Relaxed structures: Si0.75Ge0.25/Si0.15625Ge0.84375 on Si0.75Ge0.25(110)

Each layer is strained to the substrate's lattice, and an alloy is one quasirandom cell.

A superlattice of the two layers (Ge70Si58), relaxed in r2SCAN:
128
Lattice="7.7584 0 0 0 10.972 0 0 0 31.5435" pbc="T T T"
Ge 1.941 4.046 0.969
Si 5.818 4.081 1.021
Ge 3.896 5.469 1.005
Ge 7.741 5.466 1.001
Si 1.943 9.621 1.023
Si 5.815 9.649 0.976
Si 0.01 10.966 1.009
Si 3.869 10.97 1.001
Si 3.883 1.352 2.927
Si 7.755 1.361 2.932
Si 1.942 2.689 2.938
Si 5.817 2.713 2.927
Si 0.024 6.886 2.908
Si 3.855 6.863 2.937
Si 1.942 8.232 2.924
Ge 5.817 8.241 2.916
Si 1.955 4.09 4.835
Si 5.802 4.117 4.815
Ge 0.006 5.493 4.841
Si 3.872 5.462 4.822
Si 1.932 9.598 4.844
Si 3.877 10.935 4.825
Si 0.004 10.965 4.85
Si 5.828 9.624 4.867
Si 1.918 2.725 6.749
Si 0.024 1.345 6.777
Ge 3.853 1.338 6.775
Ge 5.841 2.747 6.775
Ge 3.882 6.879 6.756
Si 7.756 6.9 6.781
Si 1.919 8.258 6.782
Si 5.84 8.265 6.779
Si 0.008 0.001 8.722
Ge 1.931 4.062 8.723
Si 5.827 4.092 8.747
Ge 7.739 5.511 8.729
Si 1.936 9.599 8.724
Si 5.823 9.625 8.701
Si 3.872 10.946 8.736
Ge 3.898 5.481 8.751
Si 5.819 2.712 10.647
Si 3.883 1.345 10.652
Si 7.755 1.353 10.663
Si 1.94 2.689 10.683
Si 0.024 6.892 10.664
Si 3.854 6.868 10.69
Si 1.939 8.238 10.651
Ge 5.819 8.247 10.665
Si 5.803 4.118 12.532
Si 1.954 4.087 12.58
Ge 0.007 5.482 12.583
Si 3.871 5.457 12.568
Si 1.932 9.602 12.57
Si 5.827 9.63 12.617
Si 3.874 10.943 12.565
Si 0.006 10.97 12.592
Si 0.026 1.366 14.513
Ge 3.851 1.38 14.489
Si 1.914 2.753 14.511
Ge 5.845 2.755 14.485
Si 0 6.877 14.534
Ge 3.879 6.863 14.515
Si 1.915 8.23 14.483
Si 5.844 8.233 14.503
Ge 1.905 9.589 16.447
Si 0.007 0.035 16.452
Ge 3.875 0.005 16.483
Ge 1.931 4.14 16.465
Ge 5.826 4.162 16.471
Si 0.005 5.537 16.464
Si 3.874 5.507 16.479
Ge 5.855 9.595 16.466
Ge 0.007 1.348 18.449
Ge 3.872 1.374 18.482
Ge 1.931 2.797 18.51
Ge 5.827 2.771 18.468
Ge 0.009 6.812 18.476
Ge 3.87 6.82 18.467
Ge 1.933 8.245 18.47
Ge 5.826 8.232 18.486
Ge 0.003 0.028 20.495
Ge 3.876 0.03 20.502
Si 1.935 4.076 20.532
Ge 5.823 4.094 20.499
Ge 0.031 5.473 20.508
Ge 3.848 5.475 20.506
Ge 1.94 9.583 20.492
Ge 5.819 9.587 20.5
Ge 0.031 1.372 22.532
Ge 3.848 1.396 22.511
Si 1.934 2.783 22.496
Ge 5.823 2.765 22.523
Ge 0.003 6.822 22.531
Ge 3.876 6.828 22.534
Ge 1.936 8.245 22.517
Ge 5.822 8.239 22.514
Si 0.008 0.03 24.511
Ge 3.871 0.033 24.518
Ge 1.94 4.126 24.485
Ge 5.818 4.151 24.519
Si 0.007 5.494 24.507
Si 3.872 5.495 24.506
Ge 1.913 9.613 24.521
Ge 5.846 9.621 24.513
Ge 0.006 1.355 26.494
Ge 3.872 1.381 26.53
Ge 1.933 2.797 26.539
Ge 5.824 2.772 26.523
Ge 0.009 6.806 26.494
Ge 3.871 6.814 26.489
Ge 1.935 8.237 26.519
Ge 5.823 8.226 26.511
Ge 0 0.021 28.528
Ge 3.879 0.02 28.537
Ge 0.03 5.481 28.538
Ge 3.849 5.478 28.532
Ge 1.939 9.577 28.542
Ge 5.819 9.579 28.526
Si 1.936 4.077 28.561
Ge 5.822 4.093 28.558
Si 1.939 2.752 30.508
Ge 0 6.846 30.547
Ge 3.879 6.844 30.547
Ge 0.028 1.35 30.569
Ge 3.85 1.352 30.57
Ge 5.819 2.755 30.586
Ge 1.94 8.27 30.592
Ge 5.818 8.271 30.565
